Relaxed point defects in GaAs3In2 (P3m1)

Each is one defect in a periodic cell, named by the atoms that it adds and removes. Nearby atoms may have rearranged, and its site needn't be the most stable one. Unless it was free, the lattice is the bulk crystal's, which may come from another functional.

As in place of one Ga atom (As73Ga23In48, charge +2), relaxed in r2SCAN+rVV10:
144
Lattice="6.2981 10.9086 -10.319 6.2981 10.9086 10.319 12.5962 -7.2724 -10.319" pbc="T T T"
In 16.74 2.389 -17.265
In 18.897 6.122 -17.265
As 16.815 2.434 -14.651
As 18.896 6.039 -14.65
As 14.693 6.062 -14.63
In 14.704 1.226 -13.701
In 12.599 4.85 -13.686
In 16.791 4.854 -13.689
In 10.518 8.477 -13.699
In 14.7 8.487 -13.687
In 18.892 8.475 -13.701
As 12.593 -2.388 -11.064
As 10.493 1.224 -11.056
As 14.704 1.222 -11.063
As 12.603 4.844 -11.052
As 16.798 4.846 -11.055
As 10.528 8.467 -11.059
As 14.703 8.48 -11.053
As 18.892 8.471 -11.063
As 16.785 12.117 -11.055
As 20.967 12.104 -11.065
Ga 14.67 -3.557 -10.28
Ga 12.6 0.04 -10.314
Ga 16.795 0.01 -10.313
Ga 10.507 3.647 -10.309
Ga 14.704 3.643 -10.312
Ga 8.475 7.261 -10.277
Ga 12.628 7.259 -10.303
Ga 16.799 7.27 -10.312
Ga 20.99 7.274 -10.315
As 6.302 10.911 -10.31
Ga 10.55 10.854 -10.279
Ga 14.698 10.901 -10.311
Ga 18.871 10.892 -10.315
Ga 23.024 10.899 -10.279
As 10.48 -3.626 -7.858
As 8.397 -0.003 -7.874
As 12.599 0.004 -7.877
As 10.494 3.629 -7.872
As 14.694 3.638 -7.872
As 8.401 7.241 -7.854
As 12.605 7.267 -7.863
As 16.793 7.274 -7.872
As 6.303 10.902 -7.869
As 10.521 10.919 -7.856
As 14.698 10.915 -7.872
As 18.893 10.906 -7.878
As 16.795 14.548 -7.875
As 20.975 14.556 -7.856
In 16.796 2.43 -6.954
In 18.893 6.063 -6.955
In 10.499 -1.189 -6.927
In 14.699 -1.187 -6.93
In 8.4 2.419 -6.93
In 12.599 2.427 -6.938
In 6.3 6.031 -6.916
In 10.523 6.043 -6.92
In 14.708 6.056 -6.925
In 8.465 9.657 -6.942
In 12.624 9.687 -6.922
In 16.795 9.699 -6.94
In 20.975 9.684 -6.931
In 10.522 13.348 -6.918
In 14.701 13.338 -6.932
In 18.876 13.324 -6.928
As 6.306 -1.209 -4.316
As 10.498 -1.214 -4.313
As 14.693 -1.218 -4.314
As 4.196 2.423 -4.289
As 8.396 2.422 -4.313
As 12.585 2.428 -4.319
As 16.773 2.419 -4.326
As 6.299 6.053 -4.305
As 10.493 6.062 -4.306
As 14.693 6.065 -4.294
As 18.893 6.088 -4.327
As 8.384 9.704 -4.328
As 12.593 9.701 -4.307
As 16.788 9.709 -4.32
As 20.998 9.705 -4.315
As 10.504 13.336 -4.306
As 14.697 13.339 -4.315
As 18.897 13.336 -4.314
As 12.596 16.978 -4.29
As 16.796 16.964 -4.316
In 6.304 1.209 -3.367
In 10.494 1.21 -3.369
In 14.675 1.208 -3.383
In 8.4 4.843 -3.362
In 12.591 4.847 -3.37
In 16.812 4.846 -3.422
In 4.194 4.855 -3.367
In 6.301 8.479 -3.37
In 10.492 8.49 -3.375
In 14.698 8.498 -3.372
In 18.89 8.515 -3.383
In 8.407 12.126 -3.371
In 12.606 12.127 -3.364
In 16.797 12.133 -3.371
In 10.495 15.764 -3.369
In 14.702 15.761 -3.369
As 2.121 1.227 -0.736
As 6.291 1.215 -0.732
As 4.198 4.841 -0.734
As 8.398 4.847 -0.73
As 12.603 4.847 -0.736
As 16.767 4.864 -0.741
As 6.3 8.481 -0.737
As 10.494 8.484 -0.738
As 14.697 8.478 -0.738
As 8.401 12.117 -0.738
As 12.598 12.117 -0.731
As 10.504 15.758 -0.735
As 14.688 15.76 -0.733
As 12.599 19.368 -0.737
Ga 6.302 3.642 0.017
Ga 10.496 3.631 0.007
Ga 14.649 3.583 0.04
Ga 8.399 7.274 0.007
Ga 12.596 7.275 0.002
Ga 16.82 7.346 0.038
Ga 6.3 10.912 0
Ga 10.499 10.912 0.007
Ga 14.705 10.919 0.008
Ga 12.598 14.545 0.018
As 4.203 7.273 2.446
As 8.397 7.272 2.447
As 12.586 7.278 2.44
As 6.3 10.909 2.443
As 10.498 10.909 2.447
As 8.401 14.54 2.444
As 2.121 3.647 2.462
As 6.307 3.651 2.455
As 12.59 14.527 2.456
As 10.499 18.153 2.462
In 6.301 6.077 3.399
In 10.495 6.062 3.383
In 14.674 6.076 3.397
In 8.4 9.698 3.366
In 12.597 9.701 3.383
In 10.487 13.325 3.4
As 8.417 9.69 5.995
In 6.298 8.519 6.9
In 8.374 12.114 6.902

One interstitial As atom (As73Ga24In48, charge +3), loosely relaxed in r2SCAN+rVV10:
145
Lattice="6.2981 10.9086 -10.319 6.2981 10.9086 10.319 12.5962 -7.2724 -10.319" pbc="T T T"
As 18.887 3.632 -18.169
In 16.658 2.351 -17.376
In 18.889 6.208 -17.373
As 18.874 3.643 -15.483
As 16.78 2.428 -14.642
As 14.629 6.101 -14.645
As 18.884 6.072 -14.634
In 12.559 4.864 -13.661
In 10.493 8.49 -13.685
In 14.668 8.516 -13.659
In 14.554 1.138 -13.599
In 16.652 4.935 -13.578
In 18.888 8.653 -13.609
As 12.595 -2.417 -11.052
As 10.495 1.213 -11.05
As 10.501 8.481 -11.054
As 20.984 12.115 -11.052
As 14.696 1.217 -11.001
As 12.586 4.851 -11.037
As 16.78 4.855 -10.983
As 14.687 8.491 -11.036
As 18.888 8.48 -11.006
As 16.788 12.12 -11.049
Ga 14.697 -3.623 -10.336
Ga 12.576 0.001 -10.299
Ga 16.783 -0.017 -10.282
Ga 10.493 3.635 -10.311
Ga 14.666 3.649 -10.281
Ga 18.886 3.644 -10.285
Ga 8.412 7.26 -10.342
Ga 12.595 7.277 -10.309
Ga 16.773 7.299 -10.283
Ga 21.004 7.295 -10.282
Ga 10.516 10.908 -10.34
Ga 14.696 10.919 -10.309
Ga 18.884 10.931 -10.3
Ga 23.082 10.903 -10.335
As 10.437 -3.595 -7.9
As 8.382 0.008 -7.876
As 12.594 0.011 -7.862
As 10.491 3.622 -7.874
As 14.689 3.637 -7.851
As 18.887 3.638 -7.855
As 8.4 7.205 -7.9
As 12.601 7.268 -7.871
As 16.788 7.274 -7.853
As 20.984 7.26 -7.85
As 10.551 10.936 -7.899
As 14.701 10.917 -7.872
As 18.88 10.904 -7.864
As 16.779 14.553 -7.875
As 20.926 14.575 -7.904
In 8.521 9.623 -7.053
In 10.488 -1.173 -6.945
In 14.692 -1.181 -6.936
In 8.394 2.427 -6.934
In 12.59 2.434 -6.923
In 16.789 2.434 -6.919
In 6.299 6.041 -6.938
In 10.523 6.04 -6.947
In 14.695 6.061 -6.921
In 18.881 6.06 -6.918
In 12.624 9.686 -6.947
In 16.783 9.698 -6.926
In 20.961 9.683 -6.938
In 10.516 13.344 -6.939
In 14.694 13.337 -6.933
In 18.858 13.325 -6.945
As 6.284 -1.202 -4.311
As 10.471 -1.22 -4.326
As 14.714 -1.221 -4.32
As 4.186 2.413 -4.301
As 8.393 2.41 -4.318
As 12.583 2.426 -4.31
As 16.788 2.424 -4.302
As 6.294 5.997 -4.325
As 10.468 6.055 -4.328
As 14.685 6.067 -4.304
As 18.888 6.067 -4.301
As 8.4 9.703 -4.32
As 12.581 9.725 -4.327
As 16.782 9.707 -4.312
As 21.002 9.693 -4.317
As 14.712 13.342 -4.318
As 10.552 13.368 -4.327
As 18.899 13.361 -4.324
As 12.599 16.98 -4.301
As 16.778 16.976 -4.312
In 6.295 1.219 -3.364
In 10.494 1.219 -3.359
In 14.684 1.224 -3.365
In 12.59 4.856 -3.37
In 16.789 4.852 -3.37
In 14.682 8.49 -3.372
In 18.871 8.491 -3.365
In 16.797 12.124 -3.361
In 14.692 15.76 -3.364
In 4.184 4.822 -3.349
In 8.405 4.817 -3.345
In 6.294 8.34 -3.265
In 10.609 8.419 -3.296
In 12.632 12.135 -3.345
In 8.522 12.208 -3.264
In 10.518 15.782 -3.345
As 2.109 1.216 -0.724
As 6.303 1.216 -0.735
As 4.201 4.848 -0.726
As 8.392 4.843 -0.72
As 12.579 4.855 -0.742
As 16.774 4.858 -0.725
As 6.29 8.48 -0.668
As 10.484 8.488 -0.691
As 14.681 8.492 -0.743
As 8.396 12.126 -0.667
As 12.598 12.123 -0.721
As 10.497 15.749 -0.722
As 14.693 15.745 -0.734
As 12.594 19.377 -0.722
Ga 18.89 3.64 -0.088
Ga 6.298 3.636 0.014
Ga 10.496 3.637 0.005
Ga 14.672 3.638 -0.026
Ga 8.401 7.255 0.035
Ga 12.606 7.27 0.013
Ga 16.784 7.295 -0.024
Ga 10.516 10.918 0.033
Ga 14.699 10.912 0.005
Ga 12.6 14.547 0.015
As 2.149 3.672 2.424
As 10.487 18.112 2.424
As 6.303 3.648 2.453
As 4.202 7.28 2.469
As 8.391 7.277 2.466
As 12.577 7.282 2.452
As 10.488 10.91 2.465
As 12.586 14.534 2.453
In 6.298 6.068 3.402
In 10.489 6.062 3.392
In 14.671 6.076 3.378
In 8.391 9.702 3.4
In 12.592 9.705 3.392
In 10.492 13.332 3.402
As 8.391 9.698 6.017
In 6.295 8.499 6.954
In 8.383 12.119 6.952

Ga in place of one As atom (As71Ga25In48, charge -2), relaxed in r2SCAN+rVV10:
144
Lattice="6.2981 10.9086 -10.319 6.2981 10.9086 10.319 12.5962 -7.2724 -10.319" pbc="T T T"
In 18.879 6.069 -17.264
In 16.808 2.425 -17.238
As 18.917 6.043 -14.668
As 14.696 -1.19 -14.605
As 16.811 2.434 -14.618
As 14.706 6.053 -14.628
As 20.993 9.673 -14.618
In 14.711 1.237 -13.668
In 12.598 4.858 -13.688
In 16.827 4.869 -13.666
In 18.895 8.445 -13.667
In 10.494 8.49 -13.693
In 14.712 8.477 -13.673
As 12.576 4.849 -11.05
As 10.497 8.483 -11.057
As 12.595 -2.424 -11.05
As 10.516 1.208 -11.05
As 14.705 1.218 -11.035
As 16.769 4.838 -11.031
As 14.695 8.484 -11.039
As 18.897 8.492 -11.032
As 16.786 12.129 -11.048
As 20.99 12.104 -11.035
Ga 12.614 0.008 -10.31
Ga 10.489 3.639 -10.318
Ga 14.685 3.658 -10.311
Ga 8.4 7.262 -10.331
Ga 12.596 7.277 -10.314
Ga 16.803 7.271 -10.319
Ga 10.502 10.911 -10.32
Ga 14.695 10.912 -10.313
Ga 18.877 10.9 -10.312
As 10.483 -3.631 -7.888
As 8.398 -0.006 -7.874
As 12.601 -0.009 -7.865
As 16.788 -0.002 -7.869
As 10.488 3.629 -7.872
As 14.689 3.632 -7.862
As 18.855 3.617 -7.872
As 8.394 7.252 -7.895
As 12.595 7.273 -7.869
As 16.807 7.264 -7.869
As 20.992 7.309 -7.869
As 6.3 10.909 -7.883
As 10.494 10.909 -7.883
As 14.693 10.908 -7.868
As 18.894 10.91 -7.864
As 23.091 10.912 -7.87
As 21.002 14.542 -7.867
As 16.797 14.553 -7.874
In 8.397 9.675 -6.954
In 10.517 13.345 -6.951
In 10.495 -1.211 -6.928
In 14.702 -1.224 -6.919
In 8.38 2.423 -6.942
In 12.592 2.422 -6.932
In 16.792 2.422 -6.903
In 18.923 6.044 -6.947
In 6.293 6.051 -6.939
In 10.496 6.059 -6.935
In 14.704 6.063 -6.938
In 12.589 9.702 -6.925
In 16.798 9.69 -6.938
In 20.997 9.702 -6.906
In 14.698 13.338 -6.937
In 18.895 13.338 -6.935
As 8.398 9.719 -4.357
As 10.476 13.315 -4.355
As 6.315 -1.221 -4.288
As 10.509 -1.22 -4.308
As 4.196 2.426 -4.319
As 8.396 2.425 -4.318
As 12.594 2.416 -4.309
As 16.773 2.41 -4.284
As 6.297 6.073 -4.317
As 10.502 6.071 -4.315
As 14.693 6.062 -4.314
As 18.891 6.062 -4.316
As 12.58 9.705 -4.308
As 16.792 9.697 -4.314
As 14.691 13.323 -4.317
As 18.899 13.337 -4.311
As 12.584 16.963 -4.317
As 16.792 16.971 -4.32
In 6.296 1.217 -3.371
In 10.492 1.207 -3.366
In 12.595 4.847 -3.369
In 16.795 4.849 -3.369
In 4.204 4.853 -3.37
In 8.399 4.858 -3.379
In 6.331 8.503 -3.35
In 10.467 8.503 -3.353
In 14.682 8.495 -3.374
In 18.896 8.488 -3.368
In 12.571 12.142 -3.354
In 16.798 12.126 -3.368
In 10.5 15.718 -3.353
In 14.691 15.755 -3.381
In 14.683 1.187 -3.349
In 8.402 12.117 -3.264
As 2.099 1.21 -0.736
As 6.3 1.215 -0.735
As 4.195 4.84 -0.734
As 12.605 4.834 -0.732
As 16.793 4.845 -0.732
As 8.403 4.857 -0.744
As 6.281 8.483 -0.715
As 10.513 8.482 -0.718
As 14.689 8.486 -0.74
Ga 8.393 12.108 -0.716
As 12.617 12.105 -0.718
As 14.69 15.747 -0.745
As 10.486 15.765 -0.717
As 12.603 19.396 -0.736
Ga 0.006 -0.001 -0.002
Ga 2.104 3.635 -0.001
Ga 6.31 3.648 -0.011
Ga 10.495 3.643 -0.002
Ga 14.698 3.623 0.006
Ga 4.217 7.266 0.001
Ga 8.398 7.293 -0.009
Ga 12.586 7.266 -0.007
Ga 16.786 7.28 -0.005
Ga 14.707 10.923 -0.004
Ga 6.362 10.964 -0.028
Ga 10.431 10.963 -0.029
Ga 8.398 14.454 -0.021
Ga 12.584 14.54 -0.011
Ga 10.513 18.172 -0.002
As 2.098 3.629 2.437
As 6.312 3.648 2.425
As 8.395 7.291 2.441
As 12.6 7.275 2.444
As 10.531 10.89 2.444
As 12.578 14.535 2.44
In 6.304 6.073 3.38
In 10.491 6.078 3.375
In 14.692 6.062 3.389
In 8.397 9.736 3.362
In 12.599 9.698 3.411
In 10.468 13.316 3.369
As 8.394 9.697 5.994
In 6.3 8.482 6.947
In 8.397 12.122 6.947

In in place of one As atom (As71Ga24In49, charge -2), relaxed in r2SCAN+rVV10:
144
Lattice="6.2981 10.9086 -10.319 6.2981 10.9086 10.319 12.5962 -7.2724 -10.319" pbc="T T T"
In 18.864 6.079 -17.291
In 16.811 2.43 -17.239
As 18.89 6.06 -14.7
As 14.695 -1.179 -14.586
As 16.809 2.436 -14.619
As 14.705 6.052 -14.624
As 20.992 9.677 -14.62
In 14.709 1.246 -13.657
In 12.594 4.861 -13.687
In 16.826 4.866 -13.665
In 18.9 8.448 -13.667
In 10.493 8.492 -13.696
In 14.72 8.474 -13.663
As 12.596 -2.424 -11.052
As 10.536 1.209 -11.05
As 10.497 8.484 -11.061
As 14.71 1.218 -11.027
As 16.724 4.84 -11.029
As 12.557 4.852 -11.05
As 14.695 8.487 -11.032
As 18.876 8.528 -11.031
As 16.779 12.144 -11.046
As 20.994 12.105 -11.027
Ga 12.624 0.007 -10.311
Ga 10.479 3.639 -10.319
Ga 18.845 3.633 -10.316
Ga 14.655 3.657 -10.309
Ga 8.403 7.258 -10.342
Ga 12.593 7.278 -10.315
Ga 16.798 7.276 -10.307
Ga 20.992 7.314 -10.307
Ga 10.504 10.913 -10.329
Ga 14.694 10.917 -10.314
Ga 18.869 10.925 -10.309
As 10.469 -3.622 -7.903
As 8.402 -0.006 -7.873
As 12.602 -0.009 -7.866
As 16.785 -0.002 -7.867
As 10.487 3.629 -7.874
As 14.684 3.632 -7.86
As 8.395 7.236 -7.911
As 12.595 7.275 -7.871
As 16.802 7.268 -7.86
As 6.302 10.912 -7.89
As 10.495 10.91 -7.893
As 14.692 10.91 -7.87
As 18.893 10.918 -7.861
As 23.091 10.919 -7.871
As 21.004 14.544 -7.868
As 16.798 14.558 -7.877
As 18.834 3.608 -7.845
As 20.991 7.335 -7.841
In 18.92 6.047 -6.951
In 8.399 9.659 -6.986
In 10.532 13.353 -6.982
In 10.498 -1.21 -6.924
In 14.701 -1.226 -6.921
In 8.381 2.422 -6.942
In 12.588 2.421 -6.931
In 16.774 2.415 -6.88
In 6.29 6.056 -6.939
In 10.498 6.058 -6.936
In 14.699 6.062 -6.936
In 12.587 9.705 -6.93
In 16.797 9.697 -6.936
In 20.996 9.726 -6.882
In 14.701 13.34 -6.939
In 18.896 13.345 -6.933
As 8.397 9.687 -4.394
As 10.505 13.332 -4.39
As 6.325 -1.225 -4.269
As 10.511 -1.218 -4.303
As 4.195 2.426 -4.324
As 8.394 2.428 -4.32
As 12.591 2.416 -4.308
As 16.765 2.408 -4.265
As 6.296 6.073 -4.318
As 10.506 6.073 -4.317
As 14.692 6.064 -4.312
As 18.892 6.063 -4.318
As 12.579 9.707 -4.313
As 16.791 9.699 -4.313
As 14.692 13.321 -4.32
As 18.899 13.341 -4.31
As 12.583 16.965 -4.317
As 16.79 16.973 -4.322
In 6.295 1.219 -3.374
In 10.488 1.21 -3.365
In 12.595 4.846 -3.368
In 4.204 4.852 -3.372
In 8.402 4.862 -3.385
In 16.795 4.852 -3.369
In 6.326 8.505 -3.352
In 10.47 8.506 -3.355
In 14.68 8.498 -3.376
In 18.894 8.488 -3.368
In 8.403 12.116 -3.407
In 12.573 12.138 -3.353
In 16.8 12.128 -3.368
In 10.496 15.722 -3.355
In 14.69 15.753 -3.388
In 14.676 1.187 -3.338
As 8.403 4.866 -0.752
As 14.685 15.745 -0.755
As 2.101 1.212 -0.74
As 6.301 1.218 -0.739
As 4.19 4.829 -0.738
As 12.613 4.825 -0.731
As 16.796 4.848 -0.734
As 6.265 8.455 -0.717
As 10.532 8.457 -0.718
As 14.691 8.489 -0.745
In 8.392 12.112 -0.727
As 12.663 12.106 -0.718
As 10.503 15.797 -0.719
As 12.614 19.409 -0.74
Ga 0.01 0.005 -0.007
Ga 2.102 3.631 -0.006
Ga 14.704 3.621 0.004
Ga 6.314 3.653 -0.022
Ga 10.491 3.654 -0.004
Ga 4.211 7.246 0.002
Ga 8.398 7.294 -0.004
Ga 12.6 7.251 -0.009
Ga 16.784 7.284 -0.017
Ga 10.546 10.909 0.003
Ga 14.739 10.922 -0.003
Ga 12.587 14.544 -0.005
Ga 10.529 18.192 -0.003
As 2.097 3.628 2.432
As 6.326 3.658 2.409
As 8.395 7.289 2.443
As 12.603 7.275 2.443
As 12.58 14.538 2.442
As 10.554 10.88 2.471
In 6.3 6.074 3.381
In 10.495 6.08 3.374
In 14.692 6.062 3.392
In 8.397 9.734 3.354
In 12.618 9.689 3.435
In 10.47 13.319 3.364
As 8.394 9.7 5.986
In 6.303 8.484 6.944
In 8.397 12.123 6.944
